Relaxed point defects in Mg2GaSbN4 (Pmn21)

Each is one defect in a periodic cell, named by the atoms that it adds and removes. Nearby atoms may have rearranged, and its site needn't be the most stable one. Unless it was free, the lattice is the bulk crystal's, which may come from another functional.

One interstitial Zn atom (Ga8Mg16N32Sb8Zn, charge +2), loosely relaxed in r2SCAN:
65
Lattice="6.5499 5.8716 -5.3396 6.5499 -5.8716 -5.3396 -6.5499 5.8716 -5.3396" pbc="T T T"
Mg 4.774 4.804 -13.17
N 4.984 6.886 -12.814
N 6.552 3.855 -12.729
N 3.18 3.798 -12.623
Mg 1.731 1.023 -10.802
Mg 11.374 1.022 -10.799
Mg 4.922 0.989 -10.685
Mg 8.183 0.989 -10.685
Ga 3.257 3.869 -10.681
Sb 6.552 3.862 -10.709
Mg 1.644 6.81 -10.68
Mg 4.926 6.861 -10.681
N 4.893 4.85 -10.161
N 1.643 4.814 -10.079
N 3.264 7.943 -10.061
N 0.003 1.974 -9.953
N 3.292 2.049 -10.016
N 6.552 2.011 -10.006
N 9.812 2.049 -10.015
N 0.003 7.834 -9.998
Zn 0.009 0.099 -9.095
Ga 6.552 1.943 -8.064
Mg 4.911 4.876 -8.062
Sb 3.29 7.857 -8.066
Mg 4.936 -0.978 -7.993
Mg 8.169 -0.977 -7.993
Sb 3.282 1.999 -8.029
Sb 9.822 2 -8.027
Mg -1.654 4.935 -7.992
Mg 1.659 4.935 -7.992
Ga 0.003 7.857 -8.048
Ga 0 2.185 -7.913
Mg 1.782 -1.07 -7.823
N 1.569 1.014 -7.476
N 4.933 6.861 -7.497
N 6.553 -2.084 -7.356
N 4.922 1.014 -7.427
N 8.182 1.014 -7.426
N 6.552 3.794 -7.417
N -1.627 6.926 -7.44
N 1.632 6.925 -7.44
N 3.377 -2.075 -7.282
N -3.28 3.859 -7.299
N 0.002 3.945 -7.306
N 3.284 3.858 -7.3
Sb 6.553 -2.014 -5.367
Sb 6.552 3.758 -5.441
Ga 3.298 -2.003 -5.339
Mg 4.911 0.938 -5.341
Mg 1.628 0.99 -5.341
Ga -3.266 3.913 -5.349
Sb 0.002 3.918 -5.308
Ga 3.27 3.914 -5.35
N 1.662 -1.022 -4.822
N 4.912 -1.057 -4.738
N 0.002 2.042 -4.672
N 3.291 2.072 -4.724
N -4.993 4.88 -4.712
N -1.665 4.876 -4.739
N 1.668 4.877 -4.739
N 4.998 4.88 -4.711
Mg 1.643 -0.995 -2.723
Ga 0.003 1.967 -2.725
Sb 3.267 1.987 -2.729
N 1.624 0.991 -2.16

One interstitial Zn atom (Ga8Mg16N32Sb8Zn), loosely relaxed in r2SCAN:
65
Lattice="6.5499 5.8716 -5.3396 6.5499 -5.8716 -5.3396 -6.5499 5.8716 -5.3396" pbc="T T T"
Mg 4.913 4.893 -13.376
N 4.901 6.879 -12.794
N 6.533 3.808 -12.745
N 3.257 3.863 -12.673
Mg 1.594 0.902 -10.758
Sb 6.632 3.822 -10.75
Ga 3.526 4.028 -10.754
Mg 4.895 0.982 -10.715
Mg 11.493 1.009 -10.704
Mg 4.897 6.833 -10.7
Mg 8.173 0.978 -10.641
Mg 1.656 6.74 -10.643
N 5.103 4.87 -10.135
N 3.27 7.938 -10.067
N 6.523 1.984 -9.984
N 9.823 2.014 -10.05
N 3.238 2.077 -9.999
N 0.021 2.15 -10.046
N 0.002 7.85 -10.002
N 2.279 5.018 -9.708
Zn 1.553 3.251 -9.551
Mg 4.807 -1.002 -8.176
Mg 1.612 -0.996 -8.059
Mg 8.14 -1.008 -8.066
Sb 9.805 1.988 -8.057
Mg 4.879 4.865 -8.068
Ga -0.016 7.848 -8.055
Sb 3.253 7.86 -8.072
Ga 6.565 1.948 -8.031
Ga -0.065 1.964 -8.011
Mg -1.644 4.875 -8.036
Sb 3.339 1.933 -7.949
N 6.417 -2.103 -7.653
Mg 1.777 5.012 -7.72
N 1.615 1 -7.47
N -1.644 6.895 -7.45
N 4.89 6.856 -7.461
N 3.237 -2.029 -7.361
N 4.969 0.935 -7.428
N 8.179 0.979 -7.441
N -3.285 3.835 -7.35
N 0.05 3.827 -7.392
N 6.542 3.787 -7.383
N 1.596 6.992 -7.355
N 3.354 3.764 -7.224
Sb 6.325 -1.633 -5.67
Ga 3.202 -2.024 -5.404
Mg 1.634 0.934 -5.36
Sb -0.012 3.843 -5.371
Sb 6.544 3.83 -5.389
Ga -3.296 3.872 -5.415
Mg 4.882 0.968 -5.308
Ga 3.309 3.878 -5.308
N -1.679 4.859 -4.886
N 1.657 -1.051 -4.781
N 4.648 -1.002 -4.76
N -4.913 4.826 -4.805
N 1.651 4.842 -4.83
N 4.93 4.86 -4.768
N -0.004 1.971 -4.736
N 3.25 2.049 -4.681
Ga -0.053 1.921 -2.779
Mg 1.631 -1.003 -2.705
Sb 3.251 1.988 -2.695
N 1.592 1.003 -2.139
